Relaxed structures from a DFT study of CHCHCHCC adsorbed on Ni-terminated δ-Ni2Si(100) (axes b < a < c)

They can include metastable forms and reference structures, such as a clean host or a free molecule. Learned potentials proposed many of the starting structures, and made any amorphous part.

A slab (C5H3Ni48Si24), relaxed in rev-vdW-DF2 with the first 32 atoms held:
80
Lattice="10.2355 0 0 -0.551 10.2207 0 0 0 22.5" pbc="T T F"
Ni 0.311 1.679 6
Ni 7.85 4.234 6
Ni 5.154 6.789 6
Ni 2.457 9.344 6
Ni 4.737 0.949 6.646
Ni 2.041 3.504 6.646
Ni 9.58 6.059 6.646
Ni 6.883 8.614 6.646
Si 9.008 0.055 6.872
Si 6.311 2.61 6.872
Si 3.615 5.165 6.872
Si 0.918 7.72 6.872
Si 2.542 1.332 7.232
Si -0.155 3.887 7.232
Si 7.384 6.443 7.232
Si 4.687 8.998 7.232
Ni 8.507 2.226 7.459
Ni 5.81 4.782 7.459
Ni 3.114 7.337 7.459
Ni 0.417 9.892 7.459
Ni 6.777 0.401 8.104
Ni 4.081 2.956 8.104
Ni 1.384 5.511 8.104
Ni 8.923 8.067 8.104
Ni 0.762 2.154 8.508
Ni 8.3 4.709 8.508
Ni 5.604 7.264 8.508
Ni 2.907 9.819 8.508
Ni 9.268 0.329 9.154
Ni 6.571 2.884 9.154
Ni 3.874 5.439 9.154
Ni 1.178 7.994 9.154
Si 5.002 1.215 9.338
Si 2.291 3.775 9.322
Si 9.834 6.326 9.374
Si 7.144 8.885 9.36
Si 8.733 2.46 9.773
Si 6.049 5.014 9.771
Si 3.351 7.575 9.783
Si 0.644 10.149 9.781
Ni 2.78 1.586 9.909
Ni 4.924 9.235 9.92
Ni 0.084 4.142 9.966
Ni 7.628 6.69 9.953
Ni 7.187 0.812 10.525
Ni 4.483 3.386 10.517
Ni 9.341 8.532 10.539
Ni 1.788 5.974 10.604
Ni 0.361 1.773 11.04
Ni 7.915 4.278 11.017
Ni 2.515 9.396 11.021
Ni 5.191 6.812 11.061
Ni 4.727 0.927 11.568
Ni 2.023 3.551 11.554
Ni 9.613 6.006 11.646
Ni 6.901 8.553 11.602
Si 0.941 7.761 11.996
Si 2.544 1.356 12.219
Ni 8.442 2.17 12.166
Ni 5.787 4.683 12.178
Si 3.619 5.129 12.153
Si 4.704 8.981 12.248
Ni 0.415 9.943 12.217
Si 8.396 10.217 12.238
Si 6.238 2.499 12.314
Si 10.008 3.806 12.337
Si 7.279 6.361 12.254
Ni 3.118 7.339 12.264
Ni 6.749 0.342 12.902
Ni 4.049 2.934 12.878
Ni 9.068 8.139 12.948
Ni 1.536 5.496 13.076
C 8.556 6.334 13.536
C 0.567 3.858 14.045
C 9.707 6.681 14.076
H 0.996 2.875 14.279
C 0.622 6.258 14.793
C 0.951 4.879 14.947
H 1.158 6.997 15.391
H 1.666 4.624 15.737

A slab (C5H3Ni48Si24), relaxed in rev-vdW-DF2 with the first 32 atoms held:
80
Lattice="10.2355 0 0 -0.551 10.2207 0 0 0 22.5" pbc="T T F"
Ni 0.311 1.679 6
Ni 7.85 4.234 6
Ni 5.154 6.789 6
Ni 2.457 9.344 6
Ni 4.737 0.949 6.646
Ni 2.041 3.504 6.646
Ni 9.58 6.059 6.646
Ni 6.883 8.614 6.646
Si 9.008 0.055 6.872
Si 6.311 2.61 6.872
Si 3.615 5.165 6.872
Si 0.918 7.72 6.872
Si 2.542 1.332 7.232
Si -0.155 3.887 7.232
Si 7.384 6.443 7.232
Si 4.687 8.998 7.232
Ni 8.507 2.226 7.459
Ni 5.81 4.782 7.459
Ni 3.114 7.337 7.459
Ni 0.417 9.892 7.459
Ni 6.777 0.401 8.104
Ni 4.081 2.956 8.104
Ni 1.384 5.511 8.104
Ni 8.923 8.067 8.104
Ni 0.762 2.154 8.508
Ni 8.3 4.709 8.508
Ni 5.604 7.264 8.508
Ni 2.907 9.819 8.508
Ni 9.268 0.329 9.154
Ni 6.571 2.884 9.154
Ni 3.874 5.439 9.154
Ni 1.178 7.994 9.154
Si 4.997 1.218 9.314
Si 9.833 6.338 9.335
Si 7.145 8.885 9.343
Si 2.303 3.773 9.352
Si 8.744 2.457 9.783
Si 6.039 5.02 9.776
Si 3.337 7.587 9.773
Si 0.639 10.134 9.779
Ni 2.787 1.582 9.937
Ni 0.086 4.142 9.909
Ni 7.609 6.681 9.937
Ni 4.925 9.243 9.923
Ni 7.213 0.84 10.541
Ni 9.324 8.502 10.527
Ni 4.499 3.416 10.588
Ni 1.807 5.953 10.574
Ni 7.885 4.242 11.033
Ni 2.493 9.424 11.044
Ni 0.368 1.725 11.058
Ni 5.185 6.826 11.06
Ni 4.741 0.955 11.533
Ni 2.023 3.449 11.594
Ni 9.541 6.034 11.562
Ni 6.859 8.597 11.576
Si 3.621 5.176 12.087
Si 6.275 2.529 12.201
Si 10.005 3.877 12.202
Ni 5.819 4.736 12.224
Ni 3.061 7.359 12.198
Si 0.819 7.644 12.2
Si 4.67 8.997 12.241
Ni 0.355 9.836 12.195
Si 2.524 1.234 12.281
Ni 8.497 2.176 12.251
Si 7.358 6.428 12.263
Si 8.372 10.187 12.312
Ni 6.733 0.364 12.91
Ni 8.873 8.015 12.908
Ni 4.066 2.826 13.039
Ni 1.269 5.46 12.97
C 2.763 4.193 13.465
C 3.051 1.508 14.172
C 1.637 4.042 14.202
H 3.6 0.6 14.457
C 2.028 1.857 15.095
C 1.264 3.022 15.079
H 0.383 3.116 15.715
H 1.769 1.105 15.851

A slab (C5H3Ni48Si24), relaxed in rev-vdW-DF2 with the first 32 atoms held:
80
Lattice="10.2355 0 0 -0.551 10.2207 0 0 0 22.5" pbc="T T F"
Ni 0.311 1.679 6
Ni 7.85 4.234 6
Ni 5.154 6.789 6
Ni 2.457 9.344 6
Ni 4.737 0.949 6.646
Ni 2.041 3.504 6.646
Ni 9.58 6.059 6.646
Ni 6.883 8.614 6.646
Si 9.008 0.055 6.872
Si 6.311 2.61 6.872
Si 3.615 5.165 6.872
Si 0.918 7.72 6.872
Si 2.542 1.332 7.232
Si -0.155 3.887 7.232
Si 7.384 6.443 7.232
Si 4.687 8.998 7.232
Ni 8.507 2.226 7.459
Ni 5.81 4.782 7.459
Ni 3.114 7.337 7.459
Ni 0.417 9.892 7.459
Ni 6.777 0.401 8.104
Ni 4.081 2.956 8.104
Ni 1.384 5.511 8.104
Ni 8.923 8.067 8.104
Ni 0.762 2.154 8.508
Ni 8.3 4.709 8.508
Ni 5.604 7.264 8.508
Ni 2.907 9.819 8.508
Ni 9.268 0.329 9.154
Ni 6.571 2.884 9.154
Ni 3.874 5.439 9.154
Ni 1.178 7.994 9.154
Si 4.979 1.223 9.324
Si 7.136 8.888 9.318
Si 2.321 3.756 9.387
Si 9.859 6.345 9.436
Si 8.738 2.506 9.773
Si 6.057 5.03 9.787
Si 3.312 7.58 9.801
Si 0.645 10.117 9.769
Ni 0.113 4.149 9.923
Ni 7.625 6.691 9.923
Ni 4.918 9.243 9.912
Ni 2.777 1.542 10.009
Ni 7.174 0.884 10.503
Ni 4.523 3.407 10.527
Ni 9.267 8.498 10.539
Ni 1.871 5.897 10.572
Ni 0.326 1.722 10.999
Ni 8.005 4.388 11.04
Ni 2.506 9.398 11.041
Ni 5.11 6.821 11.067
Ni 6.824 8.567 11.538
Ni 4.802 0.968 11.57
Ni 2.062 3.364 11.627
Ni 9.66 6.156 11.707
Si 8.855 0.061 11.995
Ni 0.257 9.793 12.109
Ni 8.473 2.27 12.186
Si -0.123 3.866 12.242
Ni 5.882 4.766 12.185
Si 3.635 5.157 12.175
Si 6.278 2.55 12.347
Si 7.405 6.477 12.273
Si 4.686 9.01 12.259
Si 2.755 1.324 12.45
Ni 3.028 7.414 12.354
Ni 6.785 0.358 12.898
Ni 4.149 3.041 12.918
Ni 1.477 5.32 12.92
C 1.843 8.842 12.893
Ni 8.709 8.207 13.084
Si 0.709 7.342 13.245
C 1.559 10.112 13.548
C 0.86 0.06 14.23
H 0.554 1.09 14.438
C -0.299 7.873 14.711
C -0.495 9.251 14.866
H 9.465 7.183 15.416
H 9.015 9.617 15.602

A slab (C5H3Ni48Si24), relaxed in rev-vdW-DF2 with the first 32 atoms held:
80
Lattice="10.2355 0 0 -0.551 10.2207 0 0 0 22.5" pbc="T T F"
Ni 0.311 1.679 6
Ni 7.85 4.234 6
Ni 5.154 6.789 6
Ni 2.457 9.344 6
Ni 4.737 0.949 6.646
Ni 2.041 3.504 6.646
Ni 9.58 6.059 6.646
Ni 6.883 8.614 6.646
Si 9.008 0.055 6.872
Si 6.311 2.61 6.872
Si 3.615 5.165 6.872
Si 0.918 7.72 6.872
Si 2.542 1.332 7.232
Si -0.155 3.887 7.232
Si 7.384 6.443 7.232
Si 4.687 8.998 7.232
Ni 8.507 2.226 7.459
Ni 5.81 4.782 7.459
Ni 3.114 7.337 7.459
Ni 0.417 9.892 7.459
Ni 6.777 0.401 8.104
Ni 4.081 2.956 8.104
Ni 1.384 5.511 8.104
Ni 8.923 8.067 8.104
Ni 0.762 2.154 8.508
Ni 8.3 4.709 8.508
Ni 5.604 7.264 8.508
Ni 2.907 9.819 8.508
Ni 9.268 0.329 9.154
Ni 6.571 2.884 9.154
Ni 3.874 5.439 9.154
Ni 1.178 7.994 9.154
Si 4.987 1.229 9.315
Si 9.845 6.318 9.332
Si 7.135 8.879 9.311
Si 2.288 3.775 9.355
Si 8.747 2.481 9.749
Si 6.042 5.043 9.779
Si 3.361 7.582 9.785
Si 0.665 10.149 9.761
Ni 2.773 1.584 9.936
Ni 7.637 6.707 9.924
Ni 4.932 9.263 9.91
Ni 0.074 4.134 9.963
Ni 4.456 3.436 10.516
Ni 1.835 5.939 10.528
Ni 7.212 0.899 10.613
Ni 9.401 8.528 10.569
Ni 0.289 1.675 11.043
Ni 7.867 4.206 11.047
Ni 5.25 6.895 11.051
Ni 2.439 9.372 11.058
Ni 4.715 0.907 11.538
Ni 1.991 3.443 11.594
Ni 9.53 6.01 11.563
Ni 6.934 8.666 11.553
Si 9.043 0.073 11.944
Si 6.229 2.581 12.034
Si 0.908 7.605 12.084
Ni 5.748 4.785 12.186
Si 7.364 6.401 12.246
Ni 3.141 7.288 12.223
Si 4.691 8.994 12.232
Si 2.547 1.298 12.274
Si -0.189 3.832 12.308
Si 3.511 5.061 12.296
Ni 8.461 2.188 12.518
Ni 0.465 9.832 12.469
Ni 4.073 2.899 12.866
Ni 1.326 5.469 12.878
Ni 8.925 7.92 12.979
Ni 6.666 0.396 13.075
C 9.431 9.705 13.793
C 7.579 1.979 14.215
C 8.239 9.378 14.215
H 7.158 2.935 14.566
C 6.987 9.738 14.77
C 7.174 0.886 15.012
H 6.407 8.956 15.268
H 6.418 1.052 15.79

A slab (C5H3Ni48Si24), relaxed in rev-vdW-DF2 with the first 32 atoms held:
80
Lattice="10.2355 0 0 -0.551 10.2207 0 0 0 22.5" pbc="T T F"
Ni 0.311 1.679 6
Ni 7.85 4.234 6
Ni 5.154 6.789 6
Ni 2.457 9.344 6
Ni 4.737 0.949 6.646
Ni 2.041 3.504 6.646
Ni 9.58 6.059 6.646
Ni 6.883 8.614 6.646
Si 9.008 0.055 6.872
Si 6.311 2.61 6.872
Si 3.615 5.165 6.872
Si 0.918 7.72 6.872
Si 2.542 1.332 7.232
Si -0.155 3.887 7.232
Si 7.384 6.443 7.232
Si 4.687 8.998 7.232
Ni 8.507 2.226 7.459
Ni 5.81 4.782 7.459
Ni 3.114 7.337 7.459
Ni 0.417 9.892 7.459
Ni 6.777 0.401 8.104
Ni 4.081 2.956 8.104
Ni 1.384 5.511 8.104
Ni 8.923 8.067 8.104
Ni 0.762 2.154 8.508
Ni 8.3 4.709 8.508
Ni 5.604 7.264 8.508
Ni 2.907 9.819 8.508
Ni 9.268 0.329 9.154
Ni 6.571 2.884 9.154
Ni 3.874 5.439 9.154
Ni 1.178 7.994 9.154
Si 4.987 1.218 9.294
Si 7.146 8.879 9.348
Si 2.274 3.788 9.398
Si 9.845 6.308 9.372
Si 8.754 2.48 9.755
Si 6.036 5.037 9.774
Si 3.343 7.585 9.785
Si 0.664 10.133 9.775
Ni 2.783 1.587 9.926
Ni 7.624 6.695 9.941
Ni 4.927 9.253 9.912
Ni 0.071 4.122 10.054
Ni 4.442 3.439 10.545
Ni 1.813 5.961 10.543
Ni 9.382 8.473 10.523
Ni 7.224 0.831 10.562
Ni 0.379 1.718 11.013
Ni 7.878 4.285 11.016
Ni 5.195 6.855 11.022
Ni 2.527 9.405 11.062
Ni 4.758 0.941 11.521
Ni 9.576 6.03 11.627
Ni 6.833 8.6 11.602
Ni 2.024 3.461 11.677
Si 6.269 2.623 11.895
Si 8.424 10.164 12.025
Ni 8.482 2.158 12.185
Ni 5.774 4.805 12.2
Ni 3.116 7.325 12.227
Si 4.684 9.002 12.25
Ni 0.418 9.868 12.204
Si 2.535 1.32 12.259
Si 3.551 5.087 12.281
Si 7.395 6.428 12.28
Si 0.872 7.671 12.291
Si -0.124 3.933 12.496
Ni 1.416 5.551 12.92
Ni 8.897 8.059 12.882
Ni 6.761 0.411 13.037
Ni 4.136 2.867 12.992
C 8.961 3.223 13.818
C 5.407 2.158 14.091
H 8.146 3.891 14.13
H 9.849 1.306 14.323
C 8.914 1.879 14.262
C 6.447 1.638 14.624
C 7.749 1.18 14.82
H 7.944 0.38 15.54
